Relaxed surfaces of LuGa3 (P63/mmc)

Miller indices refer to the conventional cell with roughly a = 6.2 Å, c = 4.6 Å. A slab's termination, or an adsorbate's site, needn't be the most stable one. Unless it was free, the lattice is the bulk crystal's, which may come from another functional.

A (0001) slab (18 Ga and 6 Lu atoms), relaxed in r2SCAN+rVV10:
24
Lattice="6.0813 0 0 -3.0406 5.2665 0 0 0 26.4319" pbc="T T F"
Ga 0 1.68 7.394
Ga -1.585 4.426 7.394
Ga 1.585 4.426 7.394
Lu 3.041 1.756 7.689
Ga 1.336 0.771 9.774
Ga 4.745 0.771 9.774
Ga 3.041 3.724 9.774
Lu 0 3.511 9.907
Ga 0 1.546 12.073
Lu 3.041 1.756 12.06
Ga -1.701 4.493 12.073
Ga 1.701 4.493 12.073
Ga 1.339 0.773 14.359
Ga 4.742 0.773 14.359
Lu 0 3.511 14.372
Ga 3.041 3.72 14.359
Lu 3.041 1.756 16.525
Ga 0 1.543 16.658
Ga -1.704 4.495 16.658
Ga 1.704 4.495 16.658
Lu 0 3.511 18.743
Ga 1.455 0.84 19.037
Ga 4.626 0.84 19.037
Ga 3.041 3.586 19.037

A (10-10) slab (18 Ga and 6 Lu atoms), relaxed in r2SCAN+rVV10:
24
Lattice="4.4767 0 0 0 6.0813 0 0 0 29.4665" pbc="T T F"
Ga 1.119 1.668 7.514
Ga 1.119 4.413 7.514
Ga 3.358 3.041 8.204
Lu 3.358 0 8.59
Lu 1.119 3.041 10.411
Ga 1.119 0 10.462
Ga 3.358 1.373 11.295
Ga 3.358 4.708 11.295
Ga 1.119 1.388 12.89
Ga 1.119 4.694 12.89
Ga 3.358 0 13.676
Lu 3.358 3.041 13.875
Lu 1.119 0 15.591
Ga 1.119 3.041 15.79
Ga 3.358 1.653 16.577
Ga 3.358 4.428 16.577
Ga 1.119 1.668 18.171
Ga 1.119 4.414 18.171
Ga 3.358 3.041 19.005
Lu 3.358 0 19.056
Lu 1.119 3.041 20.877
Ga 1.119 0 21.262
Ga 3.358 1.372 21.953
Ga 3.358 4.709 21.953

A (10-11) slab (24 Ga and 8 Lu atoms), relaxed in r2SCAN+rVV10:
32
Lattice="6.0813 0 0 3.0406 6.9121 0 0 0 28.1971" pbc="T T F"
Ga 4.651 6.758 7.768
Ga 7.511 6.758 7.768
Ga 6.081 1.847 8.403
Ga 3.041 4.917 8.582
Lu 3.041 2.085 8.913
Lu 6.081 4.636 9.289
Ga 4.457 6.901 10.399
Ga 7.706 6.901 10.399
Ga 1.299 2.625 11.073
Ga 4.782 2.625 11.073
Lu 3.041 4.802 12.02
Ga 6.081 4.842 12.21
Ga 6.081 0.826 12.55
Lu 3.041 0.86 12.76
Ga 1.383 3.025 13.787
Ga 4.698 3.025 13.787
Ga 4.698 5.673 14.41
Ga 7.465 5.673 14.41
Lu 6.081 0.926 15.437
Ga 3.041 0.96 15.647
Ga 6.081 3.857 15.987
Lu 3.041 3.896 16.177
Ga 4.782 6.073 17.124
Ga 7.38 6.073 17.124
Ga 1.625 1.797 17.799
Ga 4.457 1.797 17.799
Lu 6.081 4.062 18.908
Lu 3.041 6.613 19.284
Ga 3.041 3.782 19.615
Ga 6.081 6.852 19.794
Ga 1.43 1.94 20.429
Ga 4.651 1.94 20.429

A (20-21) slab (30 Ga and 10 Lu atoms), relaxed in r2SCAN+rVV10:
40
Lattice="6.0813 0 0 3.0406 10.3876 0 0 0 25.0117" pbc="T T F"
Ga 3.041 1.137 7.493
Ga 4.585 5.942 7.736
Ga 7.578 5.942 7.736
Lu 6.081 0.795 7.907
Ga 3.041 8.164 7.946
Ga 1.587 3.316 7.988
Ga 4.495 3.316 7.988
Lu 6.081 8.505 8.197
Ga 3.041 4.711 9.937
Ga 4.391 9.839 10.109
Ga 7.772 9.839 10.109
Lu 6.081 4.7 10.192
Ga 4.404 7.098 10.259
Ga 7.758 7.098 10.259
Lu 3.041 1.858 10.514
Ga 6.081 1.825 10.59
Ga 3.041 8.556 12.1
Lu 6.081 8.507 12.29
Ga 1.379 3.324 12.428
Ga 4.702 3.324 12.428
Ga 1.379 0.534 12.584
Ga 4.702 0.534 12.584
Lu 3.041 5.739 12.721
Ga 6.081 5.69 12.912
Ga 6.081 2.034 14.422
Lu 3.041 2.001 14.498
Ga 4.718 7.149 14.752
Ga 7.445 7.149 14.752
Lu 3.041 9.546 14.819
Ga 1.35 4.407 14.903
Ga 4.731 4.407 14.903
Ga 6.081 9.535 15.075
Lu 3.041 5.741 16.814
Ga 1.587 0.542 17.023
Ga 4.495 0.542 17.023
Lu 6.081 3.064 17.105
Ga 6.081 6.083 17.066
Ga 4.537 8.304 17.276
Ga 7.625 8.304 17.276
Ga 3.041 2.722 17.518
